Relaxed structures from a DFT study of the bcc Mo(110) / 7.1 O atoms per nm² / bcc Mo(110) junction

They can include metastable forms and reference structures, such as a clean host or a free molecule. Learned potentials proposed many of the starting structures, and made any amorphous part.

The stack (79 Mo and 4 O atoms), relaxed in r2SCAN under constraints:
83
Lattice="7.7178 0 0 2.5726 7.2764 0 0 0 34" pbc="T T F"
Mo 3.859 0 6.5
Mo 1.286 0.91 6.5
Mo 6.432 1.819 6.5
Mo 3.859 2.729 6.5
Mo 1.286 3.638 6.5
Mo 6.432 4.548 6.5
Mo 3.859 5.457 6.5
Mo 9.004 6.367 6.5
Mo 0 0 8.728
Mo 5.145 0.91 8.728
Mo 2.573 1.819 8.728
Mo 7.718 2.729 8.728
Mo 5.145 3.638 8.728
Mo 2.573 4.548 8.728
Mo 7.718 5.457 8.728
Mo 5.145 6.367 8.728
Mo 3.849 2.731 10.949
Mo 3.878 5.442 10.926
Mo 3.862 0.013 10.968
Mo 1.277 0.924 10.958
Mo 6.431 1.824 10.957
Mo 8.995 3.642 10.98
Mo 6.426 4.552 10.955
Mo 8.99 6.374 10.96
Mo 2.612 7.214 13.06
Mo 5.102 0.995 13.244
Mo 2.585 1.822 13.204
Mo 5.139 3.67 13.16
Mo 2.559 4.556 13.176
Mo 7.68 5.46 13.204
Mo 5.128 6.401 13.198
Mo 7.664 2.763 13.273
O 6.908 1.105 14.508
Mo 1.388 3.656 15.346
Mo 3.947 5.415 15.345
Mo 8.736 6.612 15.295
Mo 3.693 0.089 15.53
Mo 1.259 1.085 15.499
Mo 3.865 2.769 15.478
Mo 6.32 4.561 15.485
O 2.788 6.772 16.292
O 5.835 2.753 16.515
O 8.713 5.135 16.618
Mo 5.012 1.126 17.797
Mo 2.44 2.009 17.815
Mo 7.553 2.804 17.794
Mo 4.939 3.942 17.944
Mo 5.037 6.553 17.87
Mo 2.462 4.617 17.969
Mo 7.456 5.801 17.995
Mo 7.558 0.317 18.064
Mo 3.687 0.258 20.135
Mo 1.152 1.138 20.14
Mo 3.722 2.936 20.144
Mo 8.84 3.852 20.094
Mo 6.271 4.77 20.13
Mo 3.684 5.696 20.144
Mo 6.248 2.08 20.15
Mo 8.84 6.599 20.15
Mo 7.551 0.239 22.372
Mo 4.985 1.138 22.373
Mo 2.407 2.059 22.369
Mo 7.553 2.957 22.36
Mo 4.97 3.878 22.372
Mo 2.407 4.779 22.363
Mo 7.55 5.689 22.364
Mo 4.984 6.597 22.37
Mo 3.692 0.237 24.596
Mo 1.119 1.147 24.596
Mo 6.264 2.057 24.596
Mo 3.692 2.966 24.596
Mo 8.837 3.876 24.596
Mo 6.264 4.785 24.596
Mo 3.692 5.695 24.596
Mo 8.837 6.604 24.596
Mo 7.551 0.237 26.824
Mo 4.978 1.147 26.824
Mo 2.405 2.057 26.824
Mo 7.551 2.966 26.824
Mo 4.978 3.876 26.824
Mo 2.405 4.785 26.824
Mo 7.551 5.695 26.824
Mo 4.978 6.604 26.824

The stack (80 Mo and 4 O atoms), relaxed in r2SCAN under constraints:
84
Lattice="7.7178 0 0 2.5726 7.2764 0 0 0 34" pbc="T T F"
Mo 3.859 0 6.5
Mo 1.286 0.91 6.5
Mo 6.432 1.819 6.5
Mo 3.859 2.729 6.5
Mo 1.286 3.638 6.5
Mo 6.432 4.548 6.5
Mo 3.859 5.457 6.5
Mo 9.004 6.367 6.5
Mo 0 0 8.728
Mo 5.145 0.91 8.728
Mo 2.573 1.819 8.728
Mo 7.718 2.729 8.728
Mo 5.145 3.638 8.728
Mo 2.573 4.548 8.728
Mo 7.718 5.457 8.728
Mo 5.145 6.367 8.728
Mo 3.851 0.003 10.956
Mo 1.296 0.908 10.956
Mo 6.424 1.822 10.956
Mo 3.868 2.727 10.956
Mo 8.996 3.641 10.956
Mo 6.441 4.546 10.956
Mo 3.851 5.461 10.956
Mo 9.013 6.365 10.956
Mo 7.717 0.03 13.187
Mo 5.146 0.879 13.186
Mo 2.571 1.849 13.186
Mo 7.719 2.698 13.187
Mo 5.144 3.668 13.187
Mo 2.574 4.517 13.186
Mo 7.717 5.487 13.186
Mo 5.146 6.336 13.187
Mo 3.723 0.068 15.398
Mo 1.441 0.836 15.42
Mo 6.296 1.887 15.398
Mo 4.014 2.655 15.42
Mo 8.868 3.707 15.398
Mo 6.587 4.474 15.42
Mo 3.723 5.526 15.398
Mo 9.159 6.293 15.42
O 6.523 0.484 16.837
O 1.379 2.303 16.837
O 3.951 4.122 16.837
O 6.524 5.942 16.837
Mo 5.152 1.02 18.255
Mo 2.626 1.616 18.278
Mo 7.725 2.839 18.255
Mo 5.199 3.435 18.277
Mo 2.58 4.658 18.255
Mo 7.771 5.254 18.278
Mo 5.153 6.477 18.255
Mo 2.626 7.074 18.277
Mo 1.288 0.863 20.488
Mo 6.489 1.751 20.487
Mo 3.861 2.682 20.488
Mo 1.344 3.57 20.488
Mo 6.433 4.501 20.488
Mo 3.917 5.389 20.487
Mo 9.006 6.321 20.488
Mo 6.489 7.208 20.488
Mo 5.174 0.859 22.719
Mo 2.606 1.755 22.719
Mo 7.747 2.678 22.719
Mo 5.179 3.574 22.719
Mo 2.602 4.497 22.719
Mo 7.751 5.393 22.719
Mo 5.174 6.317 22.719
Mo 2.606 7.212 22.719
Mo 1.317 0.851 24.947
Mo 6.463 1.76 24.947
Mo 3.89 2.67 24.947
Mo 1.317 3.579 24.947
Mo 6.463 4.489 24.947
Mo 3.89 5.399 24.947
Mo 9.035 6.308 24.947
Mo 6.463 7.218 24.947
Mo 5.176 0.851 27.175
Mo 2.604 1.76 27.175
Mo 7.749 2.67 27.175
Mo 5.176 3.579 27.175
Mo 2.604 4.489 27.175
Mo 7.749 5.399 27.175
Mo 5.176 6.308 27.175
Mo 2.604 7.218 27.175

The stack (78 Mo and 4 O atoms), relaxed in r2SCAN under constraints:
82
Lattice="7.7178 0 0 2.5726 7.2764 0 0 0 34" pbc="T T F"
Mo 3.859 0 6.5
Mo 1.286 0.91 6.5
Mo 6.432 1.819 6.5
Mo 3.859 2.729 6.5
Mo 1.286 3.638 6.5
Mo 6.432 4.548 6.5
Mo 3.859 5.457 6.5
Mo 9.004 6.367 6.5
Mo 0 0 8.728
Mo 5.145 0.91 8.728
Mo 2.573 1.819 8.728
Mo 7.718 2.729 8.728
Mo 5.145 3.638 8.728
Mo 2.573 4.548 8.728
Mo 7.718 5.457 8.728
Mo 5.145 6.367 8.728
Mo 6.433 7.275 10.949
Mo 1.284 0.914 10.953
Mo 6.435 1.819 10.959
Mo 3.855 2.731 10.953
Mo 1.292 3.632 10.96
Mo 6.429 4.546 10.956
Mo 3.858 5.456 10.959
Mo 9.006 6.368 10.956
Mo 5.149 0.923 13.165
Mo 2.585 1.805 13.184
Mo 7.733 2.724 13.207
Mo 5.152 3.631 13.192
Mo 2.572 4.531 13.206
Mo 7.728 5.446 13.182
Mo 5.13 6.367 13.164
Mo 2.58 7.269 13.195
Mo 6.372 4.601 15.325
Mo 8.975 6.441 15.325
Mo 1.341 0.849 15.401
Mo 3.895 2.656 15.401
Mo 6.461 7.236 15.4
Mo 6.51 1.81 15.513
Mo 1.37 3.522 15.476
Mo 3.843 5.377 15.513
O 7.243 3.441 16.767
O 2.06 5.232 16.767
Mo 2.616 1.757 17.563
Mo 5.174 0.773 17.652
Mo 5.219 3.537 17.655
Mo 7.82 5.312 17.741
Mo 5.263 6.295 17.652
Mo 2.643 7.173 17.655
O 0.659 1.838 18.544
O 3.191 3.628 18.544
Mo 6.595 1.694 19.804
Mo 1.35 3.544 19.839
Mo 3.923 5.257 19.803
Mo 6.541 4.41 19.909
Mo 9.096 6.218 19.908
Mo 6.547 7.108 19.907
Mo 1.463 0.627 19.981
Mo 4.066 2.466 19.981
Mo 5.306 0.699 22.141
Mo 2.711 1.619 22.128
Mo 7.867 2.533 22.105
Mo 5.285 3.435 22.121
Mo 2.707 4.342 22.104
Mo 7.854 5.259 22.131
Mo 5.291 6.146 22.14
Mo 2.713 7.074 22.119
Mo 1.433 0.7 24.352
Mo 6.579 1.609 24.352
Mo 4.006 2.519 24.352
Mo 1.433 3.428 24.352
Mo 6.579 4.338 24.352
Mo 4.006 5.247 24.352
Mo 9.151 6.157 24.352
Mo 6.579 7.067 24.352
Mo 5.292 0.7 26.58
Mo 2.72 1.609 26.58
Mo 7.865 2.519 26.58
Mo 5.292 3.428 26.58
Mo 2.72 4.338 26.58
Mo 7.865 5.247 26.58
Mo 5.292 6.157 26.58
Mo 2.72 7.067 26.58

The stack (77 Mo and 4 O atoms), relaxed in r2SCAN under constraints:
81
Lattice="7.7178 0 0 2.5726 7.2764 0 0 0 34" pbc="T T F"
Mo 3.859 0 6.5
Mo 1.286 0.91 6.5
Mo 6.432 1.819 6.5
Mo 3.859 2.729 6.5
Mo 1.286 3.638 6.5
Mo 6.432 4.548 6.5
Mo 3.859 5.457 6.5
Mo 9.004 6.367 6.5
Mo 0 0 8.728
Mo 5.145 0.91 8.728
Mo 2.573 1.819 8.728
Mo 7.718 2.729 8.728
Mo 5.145 3.638 8.728
Mo 2.573 4.548 8.728
Mo 7.718 5.457 8.728
Mo 5.145 6.367 8.728
Mo 6.433 4.547 10.946
Mo 1.287 0.901 10.956
Mo 6.435 1.814 10.96
Mo 3.857 2.726 10.957
Mo 9.003 3.642 10.959
Mo 3.856 5.459 10.962
Mo 9.002 6.364 10.952
Mo 6.433 7.267 10.957
Mo 5.153 0.878 13.184
Mo 2.58 1.801 13.166
Mo 7.731 2.723 13.174
Mo 5.142 3.639 13.173
Mo 2.559 4.566 13.178
Mo 7.731 5.458 13.217
Mo 5.169 6.343 13.201
Mo 2.597 7.271 13.216
Mo 6.388 1.824 15.34
Mo 3.798 2.74 15.286
Mo 1.285 0.811 15.405
Mo 1.297 3.58 15.421
Mo 6.489 4.523 15.427
Mo 3.914 5.379 15.456
Mo 9.111 6.31 15.528
Mo 6.468 7.27 15.487
O 4.75 1.557 16.621
O 7.38 0.669 16.684
Mo 7.812 2.519 17.622
Mo 5.211 3.394 17.596
Mo 2.616 4.376 17.616
Mo 7.741 5.361 17.636
Mo 5.144 6.233 17.604
O 2.996 0.801 18.549
O 8.199 7.196 18.607
Mo 6.48 1.479 19.748
Mo 3.835 2.435 19.713
Mo 1.367 0.66 19.826
Mo 1.318 3.372 19.777
Mo 6.463 4.226 19.803
Mo 3.936 5.17 19.812
Mo 9.155 6.016 19.943
Mo 6.562 6.927 19.896
Mo 2.644 1.485 22.02
Mo 7.788 2.408 22.032
Mo 5.226 3.296 22.017
Mo 5.229 0.594 22.052
Mo 2.675 4.187 22.057
Mo 7.814 5.114 22.059
Mo 5.223 6.03 22.058
Mo 2.66 6.954 22.067
Mo 1.377 0.567 24.274
Mo 6.522 1.476 24.274
Mo 3.95 2.386 24.274
Mo 1.377 3.295 24.274
Mo 6.522 4.205 24.274
Mo 3.95 5.114 24.274
Mo 9.095 6.024 24.274
Mo 6.522 6.933 24.274
Mo 5.236 0.567 26.502
Mo 2.663 1.476 26.502
Mo 7.808 2.386 26.502
Mo 5.236 3.295 26.502
Mo 2.663 4.205 26.502
Mo 7.808 5.114 26.502
Mo 5.236 6.024 26.502
Mo 2.663 6.933 26.502

One of the parted halves (32 Mo and 2 O atoms), relaxed in r2SCAN with the first 16 atoms held:
34
Lattice="7.7178 0 0 2.5726 7.2764 0 0 0 34" pbc="T T F"
Mo 3.859 0 6.5
Mo 1.286 0.91 6.5
Mo 6.432 1.819 6.5
Mo 3.859 2.729 6.5
Mo 1.286 3.638 6.5
Mo 6.432 4.548 6.5
Mo 3.859 5.457 6.5
Mo 9.004 6.367 6.5
Mo 0 0 8.728
Mo 5.145 0.91 8.728
Mo 2.573 1.819 8.728
Mo 7.718 2.729 8.728
Mo 5.145 3.638 8.728
Mo 2.573 4.548 8.728
Mo 7.718 5.457 8.728
Mo 5.145 6.367 8.728
Mo 1.293 0.916 10.951
Mo 6.425 1.813 10.983
Mo 3.866 2.704 10.955
Mo 1.296 3.638 10.962
Mo 6.441 4.536 10.997
Mo 3.86 5.452 10.962
Mo 9.011 6.36 10.955
Mo 6.438 7.253 10.953
Mo 2.588 1.817 13.076
Mo 2.554 4.507 13.083
Mo 5.128 6.402 13.114
Mo 2.622 7.169 13.08
Mo 5.183 0.916 13.165
Mo 7.786 2.603 13.159
Mo 5.141 3.668 13.198
Mo 7.712 5.456 13.169
O 6.149 2.266 14.319
O 6.092 5.099 14.325

One of the parted halves (32 Mo and 1 O atoms), relaxed in r2SCAN with the first 16 atoms held:
33
Lattice="7.7178 0 0 2.5726 7.2764 0 0 0 34" pbc="T T F"
Mo 3.859 0 6.5
Mo 1.286 0.91 6.5
Mo 6.432 1.819 6.5
Mo 3.859 2.729 6.5
Mo 1.286 3.638 6.5
Mo 6.432 4.548 6.5
Mo 3.859 5.457 6.5
Mo 9.004 6.367 6.5
Mo 0 0 8.728
Mo 5.145 0.91 8.728
Mo 2.573 1.819 8.728
Mo 7.718 2.729 8.728
Mo 5.145 3.638 8.728
Mo 2.573 4.548 8.728
Mo 7.718 5.457 8.728
Mo 5.145 6.367 8.728
Mo 1.281 0.913 10.943
Mo 3.861 2.715 10.946
Mo 9.013 6.359 10.945
Mo 6.427 1.815 10.97
Mo 1.296 3.644 10.97
Mo 6.432 4.544 10.974
Mo 3.868 5.448 10.975
Mo 6.441 7.268 10.976
Mo 5.149 0.944 13.081
Mo 2.608 1.805 13.098
Mo 7.789 2.625 13.076
Mo 2.539 4.554 13.08
Mo 5.105 6.423 13.124
Mo 2.575 7.236 13.097
Mo 5.18 3.625 13.17
Mo 7.718 5.42 13.168
O 6.068 5.058 14.306

One of the parted halves (47 Mo and 3 O atoms), relaxed in r2SCAN with the first 16 atoms held:
50
Lattice="7.7178 0 0 2.5726 7.2764 0 0 0 34" pbc="T T F"
Mo 3.546 0.454 24.576
Mo 0.974 1.363 24.576
Mo 6.119 2.273 24.576
Mo 3.546 3.182 24.576
Mo 8.691 4.092 24.576
Mo 6.119 5.001 24.576
Mo 3.546 5.911 24.576
Mo 8.691 6.821 24.576
Mo 7.405 0.454 26.804
Mo 4.833 1.363 26.804
Mo 2.26 2.273 26.804
Mo 7.405 3.182 26.804
Mo 4.833 4.092 26.804
Mo 2.26 5.001 26.804
Mo 7.405 5.911 26.804
Mo 4.833 6.821 26.804
O 4.356 1.953 14.549
O 7.191 3.483 14.57
O 5.132 6.391 14.57
Mo 3.583 0.448 15.602
Mo 6.067 2.195 15.592
Mo 8.708 4.067 15.706
Mo 6.166 4.978 15.744
Mo 3.551 5.92 15.718
Mo 3.533 3.326 15.802
Mo 8.713 6.711 15.838
Mo 2.279 2.27 17.829
Mo 7.406 0.451 17.858
Mo 4.834 1.365 17.887
Mo 7.442 3.143 17.897
Mo 4.859 4.096 17.86
Mo 7.4 5.904 17.862
Mo 4.819 6.84 17.877
Mo 2.265 5.004 17.961
Mo 3.551 0.448 20.114
Mo 0.982 1.358 20.112
Mo 6.113 2.273 20.12
Mo 3.542 3.168 20.126
Mo 8.691 4.096 20.11
Mo 6.12 5.003 20.131
Mo 3.542 5.901 20.12
Mo 8.698 6.838 20.131
Mo 7.406 0.455 22.339
Mo 4.833 1.364 22.347
Mo 2.258 2.273 22.336
Mo 4.834 4.093 22.349
Mo 2.263 5.003 22.347
Mo 7.404 5.908 22.345
Mo 7.408 3.179 22.358
Mo 4.833 6.825 22.358

One of the parted halves (39 Mo and 2 O atoms), relaxed in r2SCAN with the first 16 atoms held:
41
Lattice="7.7178 0 0 2.5726 7.2764 0 0 0 34" pbc="T T F"
Mo 3.859 0 6.5
Mo 1.286 0.91 6.5
Mo 6.432 1.819 6.5
Mo 3.859 2.729 6.5
Mo 1.286 3.638 6.5
Mo 6.432 4.548 6.5
Mo 3.859 5.457 6.5
Mo 9.004 6.367 6.5
Mo 0 0 8.728
Mo 5.145 0.91 8.728
Mo 2.573 1.819 8.728
Mo 7.718 2.729 8.728
Mo 5.145 3.638 8.728
Mo 2.573 4.548 8.728
Mo 7.718 5.457 8.728
Mo 5.145 6.367 8.728
Mo 6.419 1.82 10.945
Mo 1.288 3.641 10.947
Mo 1.287 0.919 10.956
Mo 3.859 2.723 10.958
Mo 6.442 4.552 10.956
Mo 3.858 5.452 10.964
Mo 9.017 6.376 10.959
Mo 6.432 7.273 10.951
Mo 5.128 0.873 13.185
Mo 2.565 1.824 13.202
Mo 7.736 2.697 13.196
Mo 5.149 3.61 13.195
Mo 2.576 4.561 13.185
Mo 7.693 5.444 13.181
Mo 5.117 6.396 13.204
Mo 10.261 7.261 13.196
Mo 3.928 2.737 15.256
Mo 1.316 3.587 15.297
Mo 6.458 4.646 15.328
Mo 6.489 7.257 15.303
Mo 6.434 1.862 15.361
Mo 3.86 5.395 15.386
Mo 8.989 6.403 15.362
O 7.445 3.162 16.458
O 2.787 6.422 16.586

One of the parted halves (40 Mo and 2 O atoms), relaxed in r2SCAN with the first 16 atoms held:
42
Lattice="7.7178 0 0 2.5726 7.2764 0 0 0 34" pbc="T T F"
Mo 3.546 0.454 24.576
Mo 0.974 1.363 24.576
Mo 6.119 2.273 24.576
Mo 3.546 3.182 24.576
Mo 8.691 4.092 24.576
Mo 6.119 5.001 24.576
Mo 3.546 5.911 24.576
Mo 8.691 6.821 24.576
Mo 7.405 0.454 26.804
Mo 4.833 1.363 26.804
Mo 2.26 2.273 26.804
Mo 7.405 3.182 26.804
Mo 4.833 4.092 26.804
Mo 2.26 5.001 26.804
Mo 7.405 5.911 26.804
Mo 4.833 6.821 26.804
O 5.717 0.087 16.776
O 1.378 3.548 16.775
Mo 7.395 0.364 17.927
Mo 7.418 3.274 17.927
Mo 2.305 4.939 17.916
Mo 7.362 5.974 17.918
Mo 4.803 1.472 17.96
Mo 2.292 2.164 17.959
Mo 4.875 4.094 17.993
Mo 4.792 6.819 17.992
Mo 3.566 0.437 20.113
Mo 0.972 1.363 20.104
Mo 6.122 2.273 20.104
Mo 3.527 3.199 20.113
Mo 8.683 4.101 20.087
Mo 6.105 4.983 20.123
Mo 3.561 5.93 20.123
Mo 8.7 6.812 20.087
Mo 4.837 1.362 22.336
Mo 2.256 2.275 22.336
Mo 7.41 0.457 22.354
Mo 7.401 3.18 22.354
Mo 4.836 4.092 22.35
Mo 2.259 5.008 22.351
Mo 7.407 5.905 22.352
Mo 4.83 6.821 22.351

One of the parted halves (32 Mo and 2 O atoms), relaxed in r2SCAN with the first 16 atoms held:
34
Lattice="7.7178 0 0 2.5726 7.2764 0 0 0 34" pbc="T T F"
Mo 3.859 0 6.5
Mo 1.286 0.91 6.5
Mo 6.432 1.819 6.5
Mo 3.859 2.729 6.5
Mo 1.286 3.638 6.5
Mo 6.432 4.548 6.5
Mo 3.859 5.457 6.5
Mo 9.004 6.367 6.5
Mo 0 0 8.728
Mo 5.145 0.91 8.728
Mo 2.573 1.819 8.728
Mo 7.718 2.729 8.728
Mo 5.145 3.638 8.728
Mo 2.573 4.548 8.728
Mo 7.718 5.457 8.728
Mo 5.145 6.367 8.728
Mo 6.447 4.551 10.948
Mo 6.416 7.273 10.948
Mo 1.284 0.906 10.968
Mo 6.431 1.83 10.98
Mo 3.859 2.718 10.98
Mo 1.288 3.642 10.967
Mo 3.871 5.436 10.961
Mo 8.992 6.388 10.961
Mo 2.654 1.801 13.15
Mo 7.637 2.747 13.15
Mo 2.486 4.605 13.119
Mo 7.703 5.416 13.085
Mo 5.16 6.409 13.085
Mo 2.659 7.221 13.119
Mo 5.187 0.843 13.165
Mo 5.104 3.705 13.165
O 6.798 1.275 14.307
O 3.493 3.273 14.307

One of the parted halves (47 Mo and 2 O atoms), relaxed in r2SCAN with the first 16 atoms held:
49
Lattice="7.7178 0 0 2.5726 7.2764 0 0 0 34" pbc="T T F"
Mo 3.546 0.454 24.576
Mo 0.974 1.363 24.576
Mo 6.119 2.273 24.576
Mo 3.546 3.182 24.576
Mo 8.691 4.092 24.576
Mo 6.119 5.001 24.576
Mo 3.546 5.911 24.576
Mo 8.691 6.821 24.576
Mo 7.405 0.454 26.804
Mo 4.833 1.363 26.804
Mo 2.26 2.273 26.804
Mo 7.405 3.182 26.804
Mo 4.833 4.092 26.804
Mo 2.26 5.001 26.804
Mo 7.405 5.911 26.804
Mo 4.833 6.821 26.804
O 7.152 3.542 14.593
O 5.085 6.466 14.592
Mo 3.553 0.483 15.713
Mo 6.114 2.247 15.713
Mo 8.719 4.092 15.709
Mo 6.115 5.002 15.697
Mo 3.518 5.918 15.709
Mo 3.589 3.219 15.818
Mo 8.647 6.788 15.817
Mo 7.393 0.443 17.861
Mo 4.832 1.364 17.917
Mo 2.27 2.285 17.861
Mo 7.425 3.154 17.877
Mo 4.837 4.098 17.857
Mo 2.259 5.003 17.921
Mo 7.398 5.907 17.857
Mo 4.811 6.852 17.877
Mo 3.556 0.456 20.113
Mo 0.973 1.364 20.109
Mo 6.108 2.272 20.113
Mo 3.536 3.175 20.13
Mo 8.694 4.102 20.113
Mo 6.118 5.003 20.123
Mo 3.542 5.902 20.113
Mo 8.701 6.829 20.13
Mo 7.408 0.455 22.338
Mo 4.832 1.363 22.345
Mo 2.258 2.272 22.338
Mo 4.836 4.095 22.346
Mo 2.259 5.001 22.345
Mo 7.402 5.909 22.346
Mo 7.406 3.18 22.358
Mo 4.83 6.823 22.358

One of the parted halves (39 Mo and 2 O atoms), relaxed in r2SCAN with the first 16 atoms held:
41
Lattice="7.7178 0 0 2.5726 7.2764 0 0 0 34" pbc="T T F"
Mo 3.859 0 6.5
Mo 1.286 0.91 6.5
Mo 6.432 1.819 6.5
Mo 3.859 2.729 6.5
Mo 1.286 3.638 6.5
Mo 6.432 4.548 6.5
Mo 3.859 5.457 6.5
Mo 9.004 6.367 6.5
Mo 0 0 8.728
Mo 5.145 0.91 8.728
Mo 2.573 1.819 8.728
Mo 7.718 2.729 8.728
Mo 5.145 3.638 8.728
Mo 2.573 4.548 8.728
Mo 7.718 5.457 8.728
Mo 5.145 6.367 8.728
Mo 3.849 2.721 10.94
Mo 9.013 6.375 10.94
Mo 3.869 0.001 10.956
Mo 1.286 0.91 10.96
Mo 6.423 1.82 10.957
Mo 1.29 3.65 10.957
Mo 6.432 4.548 10.954
Mo 3.857 5.448 10.958
Mo 2.573 4.55 13.149
Mo 5.145 0.911 13.154
Mo 2.584 1.832 13.207
Mo 7.74 2.698 13.195
Mo 5.15 3.644 13.218
Mo 7.713 5.452 13.219
Mo 5.124 6.4 13.195
Mo 10.279 7.264 13.207
Mo 3.898 2.763 15.253
Mo 8.969 6.338 15.255
Mo 3.867 0.028 15.36
Mo 6.431 1.794 15.358
Mo 1.315 3.64 15.364
Mo 6.429 4.548 15.369
Mo 3.836 5.464 15.365
O 7.462 3.095 16.479
O 5.405 6.008 16.48

One of the parted halves (40 Mo and 2 O atoms), relaxed in r2SCAN with the first 16 atoms held:
42
Lattice="7.7178 0 0 2.5726 7.2764 0 0 0 34" pbc="T T F"
Mo 3.546 0.454 24.576
Mo 0.974 1.363 24.576
Mo 6.119 2.273 24.576
Mo 3.546 3.182 24.576
Mo 8.691 4.092 24.576
Mo 6.119 5.001 24.576
Mo 3.546 5.911 24.576
Mo 8.691 6.821 24.576
Mo 7.405 0.454 26.804
Mo 4.833 1.363 26.804
Mo 2.26 2.273 26.804
Mo 7.405 3.182 26.804
Mo 4.833 4.092 26.804
Mo 2.26 5.001 26.804
Mo 7.405 5.911 26.804
Mo 4.833 6.821 26.804
O 5.742 0.101 16.772
O 3.922 5.356 16.772
Mo 7.361 0.515 17.913
Mo 2.305 4.94 17.913
Mo 7.492 5.895 17.926
Mo 4.746 6.837 17.925
Mo 4.738 1.42 17.962
Mo 2.247 2.239 17.994
Mo 7.418 3.216 17.994
Mo 4.928 4.035 17.962
Mo 3.548 0.454 20.104
Mo 0.992 1.368 20.123
Mo 6.132 2.252 20.111
Mo 3.534 3.204 20.111
Mo 8.674 4.087 20.123
Mo 6.118 5.001 20.104
Mo 3.542 5.926 20.088
Mo 8.696 6.806 20.088
Mo 4.836 1.36 22.337
Mo 4.829 4.095 22.337
Mo 7.408 0.451 22.351
Mo 2.257 2.269 22.35
Mo 7.408 3.187 22.35
Mo 2.257 5.004 22.351
Mo 7.4 5.907 22.355
Mo 4.838 6.824 22.355

One of the parted halves (32 Mo and 1 O atoms), relaxed in r2SCAN with the first 16 atoms held:
33
Lattice="7.7178 0 0 2.5726 7.2764 0 0 0 34" pbc="T T F"
Mo 3.859 0 6.5
Mo 1.286 0.91 6.5
Mo 6.432 1.819 6.5
Mo 3.859 2.729 6.5
Mo 1.286 3.638 6.5
Mo 6.432 4.548 6.5
Mo 3.859 5.457 6.5
Mo 9.004 6.367 6.5
Mo 0 0 8.728
Mo 5.145 0.91 8.728
Mo 2.573 1.819 8.728
Mo 7.718 2.729 8.728
Mo 5.145 3.638 8.728
Mo 2.573 4.548 8.728
Mo 7.718 5.457 8.728
Mo 5.145 6.367 8.728
Mo 1.288 0.896 10.946
Mo 6.44 4.54 10.945
Mo 8.999 6.371 10.943
Mo 6.441 1.825 10.971
Mo 3.86 2.725 10.974
Mo 1.295 3.628 10.975
Mo 3.868 5.449 10.976
Mo 6.427 7.272 10.971
Mo 5.216 0.807 13.077
Mo 7.685 2.735 13.08
Mo 2.533 4.602 13.124
Mo 7.72 5.418 13.097
Mo 5.149 6.401 13.082
Mo 2.609 7.263 13.098
Mo 2.607 1.806 13.17
Mo 5.146 3.602 13.168
O 3.497 3.238 14.306

One of the parted halves (47 Mo and 3 O atoms), relaxed in r2SCAN with the first 16 atoms held:
50
Lattice="7.7178 0 0 2.5726 7.2764 0 0 0 34" pbc="T T F"
Mo 3.546 0.454 24.576
Mo 0.974 1.363 24.576
Mo 6.119 2.273 24.576
Mo 3.546 3.182 24.576
Mo 8.691 4.092 24.576
Mo 6.119 5.001 24.576
Mo 3.546 5.911 24.576
Mo 8.691 6.821 24.576
Mo 7.405 0.454 26.804
Mo 4.833 1.363 26.804
Mo 2.26 2.273 26.804
Mo 7.405 3.182 26.804
Mo 4.833 4.092 26.804
Mo 2.26 5.001 26.804
Mo 7.405 5.911 26.804
Mo 4.833 6.821 26.804
O 4.353 1.953 14.549
O 7.189 3.483 14.569
O 5.131 6.39 14.57
Mo 3.581 0.447 15.602
Mo 6.064 2.195 15.589
Mo 8.706 4.067 15.705
Mo 6.165 4.977 15.744
Mo 3.549 5.919 15.718
Mo 3.532 3.325 15.802
Mo 8.712 6.711 15.839
Mo 2.278 2.27 17.829
Mo 7.405 0.451 17.857
Mo 4.834 1.365 17.887
Mo 7.442 3.142 17.897
Mo 4.859 4.096 17.859
Mo 7.399 5.904 17.862
Mo 4.819 6.84 17.877
Mo 2.265 5.004 17.961
Mo 3.55 0.448 20.114
Mo 0.982 1.358 20.112
Mo 6.113 2.273 20.12
Mo 3.542 3.167 20.126
Mo 8.691 4.096 20.109
Mo 6.12 5.003 20.131
Mo 3.542 5.901 20.12
Mo 8.698 6.839 20.13
Mo 7.406 0.455 22.339
Mo 4.833 1.364 22.347
Mo 2.258 2.273 22.336
Mo 4.834 4.093 22.348
Mo 2.263 5.003 22.347
Mo 7.404 5.908 22.345
Mo 7.408 3.179 22.357
Mo 4.833 6.825 22.358
